Relaxed structures: amorphous SiO2/HfO2 with an oxide layer of 50% B and 50% Ge

Each slab has the added oxide between SiO2 below and HfO2 above. Learned potentials melted, quenched and relaxed it. DFT then relaxed only its middle, for up to 12 steps.

A slab (B4Ge4Hf24O110Si24), relaxed in r2SCAN:
166
Lattice="10.5 0 0 0 10.5 0 0 0 29" pbc="T T F"
O 1.002 2.716 5.333
O 2.104 0.169 5.396
O 2.278 7.878 5.355
O 9.487 4.816 5.451
O 1.642 5.239 5.462
O 3.65 2.209 5.598
O 10.461 9.365 5.658
Si 2.14 1.703 5.948
Si 0.465 4.179 5.876
Si 1.547 9.244 5.937
O 4.192 6.049 6.041
O 9.032 7.354 6.041
O 7.857 9.764 6.004
O 6.905 5.936 6.099
Si 2.596 6.413 6.06
O 5.622 3.816 6.197
Si 8.516 5.862 6.312
O 6.033 1.217 6.37
Si 4.952 2.414 6.546
Si 9.152 8.893 6.47
Si 5.515 5.344 6.713
Si 6.982 0.121 7.072
O 0.287 3.91 7.466
O 1.738 9.137 7.541
O 2.01 1.713 7.584
O 2.138 6.531 7.615
O 8.753 5.523 7.876
O 6.092 9.52 7.902
O 8.085 0.843 8.056
O 4.447 2.524 8.097
O 9.304 9.105 8.105
O 5.449 5.414 8.349
Si 2.284 7.912 8.437
O 3.814 0.083 8.464
Si 3.244 1.565 8.626
Si 9.769 4.477 8.566
O 3.886 8.082 8.686
Si 4.805 9.402 8.873
Si 8.995 10.409 9.055
O 8.775 3.396 9.278
O 10.424 0.388 9.699
O 0.215 5.072 9.707
O 1.321 7.79 9.718
Si 5.735 5.636 9.895
O 2.897 2.115 10.093
O 6.468 7.08 10.074
O 5.328 9.371 10.433
O 8.045 10.295 10.396
O 6.723 4.557 10.582
Si 8.044 3.644 10.714
O 4.269 5.644 10.652
Si 6.08 8.147 11.217
O 7.478 2.254 11.288
Si 0.221 4.775 11.297
Si 1.162 7.634 11.324
Ge 0.294 0.135 11.425
Si 2.401 2.391 11.616
O 1.363 3.672 11.645
Si 7.976 0.797 11.706
O 9.219 4.257 11.679
O 2.683 7.588 11.838
O 0.401 8.95 11.836
O 0.48 6.264 11.897
O 1.659 0.99 11.998
Si 3.842 6.491 11.977
O 7.308 8.449 12.208
O 9.476 0.835 12.312
O 5.129 7.412 12.307
O 3.607 2.564 12.684
O 7.027 0.325 12.941
O 3.476 5.485 13.182
Si 7.3 9.342 13.558
O 8.714 9.105 14.249
Hf 3.967 2.677 14.646
O 6.008 9.115 14.617
Ge 3.56 5.95 14.872
O 4.192 7.584 14.944
B 5.553 7.763 14.883
O 6.454 6.799 15.017
O 3.538 0.578 15.106
O 0.411 0.304 15.241
O 2.236 2.78 15.337
O 7.555 3.639 15.294
O 4.62 4.608 15.421
O 1.962 5.822 15.533
Ge 9.395 10.024 15.541
O 8.056 0.627 15.863
Hf 6.771 5.13 16.125
O 5.287 2.101 16.172
Hf 5.122 0.014 16.259
Hf 1.87 1.054 16.31
O 9.92 2.9 16.662
Hf 8.003 2.369 16.787
B 1.496 5.899 16.826
O 9.605 8.961 16.81
O 8.407 5.81 16.976
B 0.509 3.525 17.137
O 0.678 4.879 17.249
O 5.071 8.795 17.197
O 3.579 0.681 17.673
O 1.501 2.741 17.749
O 1.825 6.92 17.651
O 6.523 3.769 17.818
O 6.274 0.729 17.945
O 1.087 10.354 17.987
Hf 4.871 2.24 18.387
Si 8.531 6.529 18.434
Ge 10.213 9.159 18.451
O 7.057 7.233 18.578
O 3.944 4.14 18.842
O 9.86 7.429 18.782
O 8.363 2.229 18.894
Hf 5.282 8.072 18.958
O 3.991 6.438 19.331
O 8.941 9.98 19.267
B 4.585 5.206 19.422
O 8.673 5.297 19.5
Hf 2.324 0.15 19.62
Hf 1.987 7.235 19.604
O 3.375 8.91 19.582
Hf 7.376 0.432 19.67
Hf 1.994 3.459 19.693
Hf 7.464 3.824 19.709
O 3.409 1.915 19.8
O 6.061 2.122 20.121
O 5.783 5.125 20.069
O 1.319 5.385 20.105
O 0.876 8.992 20.053
O 6.101 9.374 20.14
O 0.907 1.913 20.219
O 7.339 0.246 21.797
O 2.092 0.25 21.809
O 2.095 3.748 21.815
O 7.342 3.753 21.799
O 2.092 7.243 21.808
O 7.341 7.245 21.803
O 4.812 0.239 21.997
O 10.068 0.249 21.998
O 4.818 3.742 22.006
O 10.069 3.745 22.003
O 4.816 7.239 22.003
O 10.067 7.247 21.997
Hf 0.686 1.997 22.297
Hf 5.929 1.99 22.281
Hf 0.686 5.496 22.294
Hf 5.935 5.492 22.291
Hf 0.684 8.996 22.288
Hf 5.93 8.991 22.286
Hf 3.348 0.238 23.393
Hf 8.595 0.245 23.382
Hf 3.351 3.739 23.399
Hf 8.596 3.745 23.386
Hf 3.348 7.237 23.394
Hf 8.599 7.246 23.385
O 7.304 1.998 23.748
O 2.056 1.99 23.772
O 4.5 1.985 23.816
O 9.744 1.994 23.818
O 2.056 5.497 23.771
O 4.5 5.487 23.821
O 7.306 5.497 23.765
O 9.745 5.497 23.812
O 2.057 8.995 23.76
O 4.499 8.988 23.819
O 7.304 9.001 23.755
O 9.745 8.996 23.811

A slab (B4Ge4Hf24O110Si24), relaxed in r2SCAN:
166
Lattice="10.5 0 0 0 10.5 0 0 0 29" pbc="T T F"
O 3.56 4.599 5.24
O 1.228 3.155 5.443
O 6.222 5.467 5.494
O 5.62 2.829 5.566
O 1.014 5.761 5.593
O 0.452 0.403 5.837
Si 5.069 4.354 5.886
Si 2.032 4.522 5.892
O 8.871 6.285 5.908
O 6.392 0.08 5.951
O 6.923 8.059 6.015
O 0.21 8.219 6.098
Si 7.275 6.494 6.249
Si 0.953 1.858 6.404
Si 10.4 6.647 6.394
Si 6.131 1.59 6.518
Si 7.186 9.444 6.83
Si 10.399 9.663 6.77
O 8.786 9.761 6.94
O 2.431 1.623 7.013
O 7.603 1.926 7.077
O 10.278 2.245 7.458
O 4.848 4.446 7.493
O 2.263 4.556 7.504
O 5.017 1.381 7.671
O 8.531 4.134 7.833
O 7.056 6.276 7.841
Si 8.781 2.547 7.965
O 0.083 6.417 8.004
Si 3.51 1.493 8.205
O 0.661 9.747 8.216
O 6.623 9.384 8.365
Si 3.548 4.322 8.462
Si 7.683 5.137 8.771
O 3.064 0.186 9.015
O 3.448 2.837 9.11
O 8.608 2.063 9.491
Si 10.353 5.97 9.534
Si 1.673 9.992 9.467
O 3.612 5.422 9.615
O 6.567 4.416 9.661
O 8.762 5.793 9.768
O 0.575 4.585 10.025
Si 6.426 9.359 9.989
O 2.298 8.678 10.198
O 0.868 0.486 10.453
O 4.903 9.127 10.513
O 6.95 0.289 10.587
O 0.259 7.11 10.609
O 7.276 8.076 10.553
Si 7.937 1.55 10.876
Si 3.729 5.385 11.233
Si 3.569 8.52 11.22
Si 6.51 4.293 11.281
O 7.158 2.821 11.585
Si 0.929 4.257 11.603
O 3.837 6.956 11.63
O 4.967 4.452 11.703
Si 0.282 1.113 11.831
O 9.152 1.05 11.826
O 0.659 2.699 11.922
O 2.467 4.641 11.877
O 7.218 5.62 11.909
Si 7.484 7.228 11.92
Si 10.467 6.953 12.211
O 0.095 5.341 12.519
O 8.958 7.43 12.527
O 3.131 9.298 12.59
O 0.869 0.165 13.013
O 0.944 7.934 13.016
O 6.455 7.977 12.96
Si 1.71 9.319 13.418
O 4.687 2.323 14.29
O 6.727 3.565 14.387
O 5.762 5.756 14.436
Ge 5.983 7.48 14.528
O 1.89 2.912 14.644
B 5.975 2.366 14.69
B 6.555 4.821 14.986
O 1.957 9.272 15.003
O 9.771 2.694 15.246
O 4.649 8.274 15.403
O 6.701 1.533 15.456
Ge 3.417 2.629 15.465
Ge 0.711 3.578 15.744
O 6.881 8.186 15.928
Hf 8.107 2.909 16.128
O 7.312 4.942 16.102
O 0.22 5.209 16.055
O 3.616 4.21 16.2
B 5.615 8.597 16.345
B 1.573 9.398 16.308
O 3.341 1.234 16.471
O 0.397 10.022 16.629
O 2.391 8.937 17.352
O 1.147 3.301 17.489
O 5.426 9.278 17.511
O 8.333 1.606 17.676
O 8.818 4.012 17.828
O 5.585 3.989 17.937
Hf 3.827 5.165 17.901
O 5.418 6.527 17.866
O 1.974 6.154 17.996
O 8.898 6.566 18.009
Hf 3.641 0.098 18.096
O 5.429 1.206 18.094
Hf 0.073 5.245 18.111
Hf 7.105 0.055 18.278
Hf 7.155 5.287 18.272
O 8.954 9.657 18.256
Ge 0.138 10.361 18.381
O 1.736 0.732 18.488
O 3.428 3.71 19.245
Hf 2.05 7.711 19.316
Hf 1.74 2.548 19.369
Hf 8.821 2.676 19.449
Hf 8.949 7.936 19.448
O 0.414 8.946 19.441
Hf 5.343 2.659 19.451
Hf 5.358 7.822 19.452
O 3.698 8.999 19.518
O 7.028 8.992 19.581
O 10.287 1.157 19.726
O 0.104 3.793 19.692
O 7.161 3.819 19.778
O 7.174 1.229 19.923
O 3.667 1.293 19.876
O 3.725 6.443 19.869
O 0.17 6.538 19.858
O 7.119 6.522 19.903
O 1.87 2.375 21.54
O 5.372 2.379 21.537
O 8.864 2.382 21.541
O 1.886 7.624 21.533
O 5.379 7.628 21.533
O 8.872 7.629 21.539
O 1.878 5.097 21.732
O 5.378 5.1 21.735
O 8.878 5.103 21.742
O 1.875 10.349 21.729
O 5.379 10.352 21.728
O 8.877 10.352 21.731
Hf 0.126 0.965 22.022
Hf 3.626 0.966 22.017
Hf 7.126 0.971 22.02
Hf 0.131 6.213 22.022
Hf 3.63 6.216 22.019
Hf 7.127 6.219 22.025
Hf 1.876 3.629 23.125
Hf 5.375 3.629 23.125
Hf 8.874 3.63 23.129
Hf 1.88 8.877 23.118
Hf 5.379 8.881 23.117
Hf 8.877 8.882 23.122
O 0.12 2.333 23.495
O 3.625 2.335 23.492
O 7.119 2.337 23.498
O 0.135 7.584 23.489
O 3.634 7.586 23.49
O 7.124 7.588 23.497
O 0.128 10.024 23.548
O 3.627 10.028 23.542
O 7.129 10.031 23.545
O 0.13 4.775 23.555
O 3.624 4.779 23.55
O 7.125 4.78 23.554

A slab (B4Ge4Hf24O110Si24), relaxed in r2SCAN:
166
Lattice="10.5 0 0 0 10.5 0 0 0 29" pbc="T T F"
O 8.038 7.598 5.285
O 9.515 9.741 5.308
O 1.297 8.131 5.371
O 1.598 0.231 5.535
O 1.614 5.299 5.488
O 8.597 4.931 5.671
O 2.584 2.646 5.785
O 6.602 9.758 5.764
Si 8.099 9.102 5.915
Si 0.568 9.525 5.868
O 4.185 0.449 6.246
Si 8.619 6.443 6.249
Si 1.216 6.733 6.211
O 0.085 3.268 6.283
Si 1.607 3.85 6.293
Si 2.69 1.112 6.367
Si 9.147 3.828 6.746
O 10.165 6.702 6.651
O 7.977 2.748 6.912
Si 5.559 10.349 6.904
O 2.138 6.81 7.546
O 8.351 9.051 7.527
O 0.426 9.484 7.494
O 7.773 6.522 7.622
O 6.371 1.012 7.651
O 2.039 4.202 7.811
O 2.243 1.185 7.937
O 9.152 0.88 8.112
Si 7.746 1.691 8.108
O 5.19 9.317 8.136
O 9.245 4.48 8.255
Si 9.56 9.828 8.282
Si 2.451 5.575 8.559
Si 8.066 5.465 8.802
O 4.051 5.562 8.804
O 6.657 4.666 8.881
Si 2.515 1.164 9.498
O 4.01 0.611 9.739
O 7.482 1.988 9.695
Si 5.298 5.026 9.743
Si 4.872 9.74 9.668
O 9.554 9.36 9.818
O 1.612 5.723 9.913
O 8.662 6.253 10.04
O 1.452 0.187 10.231
O 2.355 2.604 10.222
O 6.274 10.131 10.364
O 4.898 3.642 10.479
O 4.086 8.565 10.459
Si 7.028 0.968 10.891
O 5.736 6.019 11.002
Si 9.194 9.52 11.392
Si 1.494 5.837 11.517
Si 8.973 6.567 11.581
O 8.295 0.332 11.656
Si 2.26 2.833 11.83
Si 1.345 0.076 11.857
O 6.125 1.785 11.945
O 0.015 6.306 11.921
O 8.567 8.11 11.886
Si 3.404 8.344 11.925
Si 5.147 3.063 11.98
O 2.535 6.98 11.957
O 1.717 4.329 12.106
O 2.568 9.658 12.349
O 0.02 9.786 12.263
O 1.365 1.608 12.434
O 8.011 5.564 12.393
Si 6.391 5.658 12.489
O 3.697 2.662 12.553
O 5.807 4.215 12.912
O 4.512 8.286 13.055
O 6.178 6.752 13.659
B 5.649 8.015 13.749
O 1.738 5.595 14.472
O 6.19 9.031 14.477
O 10.148 3.486 15.298
Ge 1.227 4.121 15.402
O 8.863 9.726 15.35
O 2.392 2.891 15.793
O 0.188 7.586 15.752
Ge 7.131 9.502 15.838
Ge 1.683 6.698 15.872
O 4.624 3.261 16.267
O 3.029 7.684 16.336
Ge 9.549 8.645 16.568
O 6.325 0.231 16.744
O 7.003 3.668 16.699
B 3.35 3.082 16.769
O 1.461 5.188 16.847
O 7.804 8.051 16.807
Hf 9.027 2.915 16.918
B 5.758 3.21 17.004
O 8.72 1.104 17.213
B 3.805 8.34 17.339
O 5.135 8.301 17.381
O 3.034 3.128 18.129
O 10.314 9.016 18.105
O 0.052 3.144 18.22
O 5.619 2.746 18.33
O 3.059 9.049 18.317
Hf 7.036 0.95 18.535
O 5.525 5.971 18.649
O 8.038 6.034 18.617
O 0.246 6.25 18.737
Hf 6.728 7.689 18.693
O 2.716 6.249 18.849
O 8.099 2.828 18.865
Hf 1.406 4.537 18.923
O 7.635 9.583 18.89
Hf 6.792 4.442 19.116
Hf 1.384 7.87 19.092
O 5.263 0.707 19.682
Hf 4.045 2.575 20
O 0.003 0.761 20.054
O 5.217 8.023 20.128
Hf 9.275 9.691 20.142
Hf 9.612 2.501 20.204
Hf 4.188 6.141 20.157
Hf 9.338 6.17 20.212
Hf 4.007 9.701 20.16
O 5.241 4.234 20.418
O 2.732 4.23 20.514
O 0.047 4.369 20.45
O 0.006 8.039 20.515
O 2.898 0.938 20.587
O 8.024 0.954 20.574
O 7.947 7.759 20.564
O 7.977 4.546 20.703
O 2.693 8.017 20.667
O 3.902 2.651 22.265
O 9.155 2.65 22.269
O 9.157 6.149 22.268
O 3.905 6.15 22.262
O 3.905 9.651 22.263
O 9.155 9.65 22.267
O 6.625 2.648 22.459
O 1.375 2.651 22.46
O 6.629 6.149 22.459
O 1.376 6.151 22.459
O 1.376 9.65 22.456
O 6.627 9.651 22.46
Hf 2.491 0.902 22.747
Hf 2.49 4.402 22.746
Hf 2.492 7.901 22.744
Hf 7.743 7.9 22.749
Hf 7.742 0.901 22.752
Hf 7.742 4.399 22.75
Hf 5.154 2.648 23.85
Hf 5.155 6.149 23.846
Hf 5.155 9.649 23.849
Hf 10.405 2.65 23.853
Hf 10.406 6.15 23.852
Hf 10.408 9.649 23.851
O 3.86 0.902 24.221
O 9.111 0.902 24.227
O 3.859 4.405 24.22
O 9.11 4.402 24.226
O 3.86 7.903 24.219
O 9.111 7.903 24.225
O 1.053 0.898 24.273
O 6.302 0.899 24.276
O 1.052 4.401 24.274
O 6.3 4.398 24.272
O 1.054 7.9 24.272
O 6.302 7.899 24.272

A slab (B4Ge4Hf24O110Si24), relaxed in r2SCAN:
166
Lattice="10.5 0 0 0 10.5 0 0 0 29" pbc="T T F"
O 3.55 8.438 5.245
O 6.117 7.909 5.307
O 0.806 8.001 5.44
O 8.722 7.001 5.478
O 2.307 5.9 5.687
O 5.354 0.035 5.904
O 6.654 5.325 5.948
Si 2.321 7.546 5.867
Si 4.986 8.916 5.932
Si 7.18 6.887 6.038
O 6.625 2.439 6.309
Si 10.06 7.42 6.344
Si 6.469 0.862 6.829
O 7.717 10.283 6.773
O 0.992 3.598 6.88
Si 6.401 3.985 6.89
Si 1.484 5.181 6.935
O 0.138 6.085 7.105
O 9.618 8.591 7.396
O 4.889 4.062 7.46
O 7.299 7.582 7.523
O 2.421 7.739 7.482
O 4.834 8.659 7.538
Si 8.091 9.01 7.761
O 7.447 4.266 8.089
Si 1.266 2.675 8.215
O 2.571 5.163 8.161
O 0.709 1.144 8.328
Si 3.432 8.661 8.332
O 2.777 10.134 8.325
O 2.889 2.609 8.406
O 6.251 1.048 8.454
Si 3.678 4.028 8.527
O 8.158 9.797 9.187
Si 1.555 0.095 9.27
O 0.741 3.414 9.607
Si 6.893 0.197 9.682
O 0.443 9.517 9.726
O 3.246 8.023 9.782
O 3.922 4.206 10.112
O 7.854 7.239 10.137
O 6.005 9.442 10.237
O 9.131 4.758 10.333
O 10.48 7.048 10.428
O 2.331 0.399 10.731
Si 9.054 6.301 10.706
Si 10.246 3.696 10.827
O 5.4 7.038 10.785
Si 6.627 8.053 10.84
O 7.234 1.157 10.941
Si 0.221 8.551 10.983
Si 3.926 7.547 11.143
O 9.589 2.277 11.263
Si 3.925 4.755 11.603
O 3.248 6.226 11.77
O 5.515 4.687 11.94
Si 8.248 1.799 12.006
O 1.463 8.76 12.009
O 3.951 8.901 12.048
O 9.47 8.901 11.961
Si 2.645 9.867 11.959
O 0.418 4.327 12.206
O 8.844 6.375 12.341
O 7.025 8.315 12.409
O 7.636 3.084 12.795
O 3.14 3.881 12.755
Si 8.53 7.89 12.817
O 8.641 0.737 13.167
O 2.818 0.258 13.316
Ge 6.2 3.874 13.264
B 0.151 4.676 13.492
O 5.198 2.562 13.96
O 9.547 4.302 14.226
Ge 3.602 3.24 14.297
O 1.06 5.41 14.275
O 8.769 7.902 14.399
O 6.128 5.21 14.47
Si 9.24 0.461 14.622
O 0.308 10.482 14.58
Ge 1.881 0.683 14.67
O 2.167 2.404 14.877
B 8.092 8.592 15.361
O 8.275 9.947 15.431
O 9.288 1.782 15.53
B 0.818 5.584 15.609
O 4.101 4.179 15.761
Hf 9.123 3.589 15.979
Si 5.656 4.742 15.956
O 2.599 0.184 16.228
O 0.829 6.799 16.217
O 7.308 7.928 16.242
O 7.063 3.868 16.306
O 0.559 4.49 16.491
O 3.256 8.341 16.489
B 3.32 9.628 16.792
O 5.599 5.457 17.446
Hf 1.848 7.516 17.688
O 0.759 2.264 18.02
O 8.768 3.002 17.983
O 3.812 10.052 18.017
O 3.282 2.443 18.116
O 2.855 5.8 18.075
O 8.934 9.204 18.126
Hf 1.926 3.952 18.178
O 8.319 5.894 18.153
Hf 7.451 7.867 18.177
O 1.209 9.378 18.224
O 6.178 2.283 18.375
Hf 7.099 4.184 18.427
O 6.377 9.625 18.419
Hf 1.977 0.727 18.486
Ge 6.93 0.738 18.923
O 0.478 7.254 19.282
O 5.713 7.458 19.378
O 0.421 4.287 19.514
Hf 4.34 5.929 19.512
Hf 9.841 2.429 19.567
Hf 10.122 9.195 19.601
Hf 4.537 2.459 19.696
Hf 9.61 5.862 19.706
Hf 4.707 9.294 19.681
O 0.379 0.628 19.842
O 5.594 4.305 19.811
O 8.335 0.895 20
O 3.083 4.139 20.043
O 3.253 7.743 19.977
O 3.103 0.748 20.145
O 8.514 7.664 20.131
O 5.608 0.665 20.168
O 8.363 4.148 20.151
O 4.291 2.443 21.749
O 9.54 2.441 21.748
O 4.292 5.932 21.748
O 9.54 5.938 21.747
O 4.294 9.433 21.743
O 9.546 9.435 21.747
O 1.761 2.436 21.939
O 7.012 2.438 21.942
O 1.762 5.935 21.939
O 7.013 5.936 21.944
O 1.766 9.436 21.946
O 7.017 9.434 21.936
Hf 2.878 0.687 22.228
Hf 8.13 0.688 22.224
Hf 2.881 4.187 22.23
Hf 8.13 4.187 22.23
Hf 2.881 7.685 22.226
Hf 8.133 7.685 22.23
Hf 0.292 2.436 23.333
Hf 5.543 2.436 23.335
Hf 0.294 5.935 23.333
Hf 5.543 5.934 23.336
Hf 0.293 9.435 23.335
Hf 5.546 9.433 23.328
O 4.247 0.688 23.699
O 6.688 0.683 23.749
O 9.494 0.69 23.701
O 4.248 4.193 23.709
O 9.498 4.193 23.706
O 4.25 7.686 23.698
O 9.501 7.688 23.705
O 1.437 0.687 23.757
O 1.441 4.183 23.756
O 6.692 4.183 23.76
O 1.443 7.683 23.756
O 6.693 7.687 23.756

A slab (B4Ge4Hf24O110Si24), relaxed in r2SCAN:
166
Lattice="10.5 0 0 0 10.5 0 0 0 29" pbc="T T F"
O 10.174 3.996 5.419
O 0.719 6.55 5.487
O 10.313 9.225 5.58
O 7.575 3.194 5.721
O 9.475 1.37 5.81
O 2.319 4.42 5.798
O 6.128 1.006 5.897
Si 9.132 2.937 6.128
O 4.923 3.544 6.072
Si 0.816 5 6.051
Si 0.765 8.012 6.191
O 4.152 6.164 6.34
O 2.261 8.677 6.251
Si 6.217 2.586 6.398
Si 10.264 0.127 6.464
O 5.412 8.695 6.474
Si 3.755 4.588 6.57
O 3.888 0.28 6.65
O 1.303 0.606 6.68
Si 5.433 10.312 6.791
Si 2.505 10.096 7.053
Si 4.936 7.294 7.216
O 0.504 5.069 7.649
O 9.269 3.171 7.732
O 6.242 6.45 7.663
O 0.287 7.834 7.735
O 9.679 10.195 7.927
O 6.409 2.52 8.023
O 3.454 4.271 8.134
O 8.171 8.088 8.085
O 6.099 10.469 8.274
Si 9.75 4.507 8.517
O 4.032 7.667 8.52
Si 9.619 8.668 8.485
O 8.523 5.543 8.643
O 2.544 9.824 8.645
Si 7.463 6.754 8.656
Si 6.594 1.3 9.085
Si 3.372 8.755 9.516
O 7.978 0.92 9.81
Si 3.428 4.159 9.765
O 2.292 2.996 9.986
O 10.429 4.362 9.976
O 6.751 7.018 10.059
O 9.789 8.439 10.085
O 10.208 1.942 10.21
O 5.515 1.382 10.324
O 4.893 3.889 10.44
O 4.443 9.495 10.447
O 2.81 5.457 10.543
O 2.333 8.034 10.488
Si 0.788 3.109 10.566
O 7.589 3.233 10.741
Si 8.681 1.97 10.821
Si 4.919 0.253 11.32
Si 2.172 6.693 11.351
Si 6.187 3.777 11.458
Si 9.859 7.666 11.516
O 0.582 6.608 11.603
Si 6.966 6.735 11.624
O 8.553 6.794 11.862
O 6.434 5.277 11.997
O 3.697 0.926 12.191
O 0.906 3.113 12.18
O 8.93 1.678 12.4
O 6.13 7.842 12.424
O 6.053 10.239 12.365
O 9.924 8.777 12.669
O 5.965 2.915 12.809
O 2.907 6.885 12.792
B 6.331 9.055 13.016
Ge 0.016 1.938 13.131
O 0.811 0.373 13.16
Ge 3.53 0.586 13.898
O 3.912 9.358 13.918
Si 0.097 9.578 13.89
Ge 2.828 8.002 14.114
O 6.87 9.078 14.257
Si 6.092 2.545 14.388
O 1.238 8.58 14.547
O 7.287 1.52 14.684
O 4.56 1.885 14.688
O 10.446 2.725 14.662
O 2.281 3.42 14.961
O 9.537 10.044 14.995
O 2.393 0.811 15.192
B 0.928 3.571 15.166
O 6.154 3.824 15.4
O 3.591 7.09 15.398
Hf 7.574 10.252 15.586
O 0.477 4.514 16.024
Ge 3.057 2.26 16.097
O 5.819 0.358 16.402
B 3.335 6.64 16.627
B 4.791 0.09 17.16
O 3.991 3.4 17.221
Hf 5.764 4.365 17.231
O 2.174 6.595 17.319
O 7.349 8.947 17.325
O 3.761 0.992 17.416
O 4.446 6.207 17.411
O 1.703 2.37 17.451
O 9.69 2.347 17.811
O 4.6 9.337 17.759
O 1.8 9.545 17.762
O 9.848 9.526 17.787
Hf 0.295 4.104 17.914
O 6.988 5.97 17.86
O 10.02 6.089 17.888
Hf 0.554 0.703 18.127
Hf 5.948 7.75 18.131
Hf 0.628 7.878 18.126
O 6.88 3.313 18.367
O 7.258 0.633 19.122
Hf 3.324 2.441 19.116
O 1.869 4.376 19.147
Hf 8.518 6.136 19.235
Hf 8.348 9.523 19.184
Hf 8.27 2.296 19.273
Hf 3.149 5.968 19.284
Hf 3.176 9.648 19.267
O 1.928 0.874 19.551
O 9.396 4.269 19.621
O 1.948 7.731 19.591
O 7.214 7.814 19.639
O 9.761 0.684 19.741
O 4.429 4.317 19.652
O 4.505 7.685 19.67
O 9.739 7.783 19.703
O 4.423 0.812 19.787
O 3.291 2.523 21.358
O 8.542 2.525 21.362
O 3.282 6.009 21.36
O 8.532 6.009 21.362
O 3.289 9.513 21.359
O 8.541 9.513 21.36
O 0.566 9.509 21.549
O 0.565 2.515 21.552
O 5.816 2.518 21.555
O 0.559 6.011 21.557
O 5.808 6.017 21.561
O 5.811 9.514 21.556
Hf 4.701 0.767 21.844
Hf 9.952 0.762 21.842
Hf 4.695 4.266 21.847
Hf 9.942 4.262 21.848
Hf 4.695 7.764 21.848
Hf 9.947 7.76 21.845
Hf 2.033 2.514 22.94
Hf 7.284 2.517 22.945
Hf 2.028 6.01 22.944
Hf 7.279 6.015 22.948
Hf 2.031 9.51 22.94
Hf 7.282 9.514 22.942
O 3.323 0.766 23.308
O 8.575 0.767 23.309
O 3.319 4.263 23.318
O 8.569 4.266 23.323
O 3.32 7.762 23.315
O 8.572 7.762 23.313
O 0.884 0.76 23.367
O 6.135 0.766 23.37
O 0.877 4.261 23.374
O 6.128 4.266 23.376
O 0.88 7.763 23.372
O 6.13 7.769 23.378
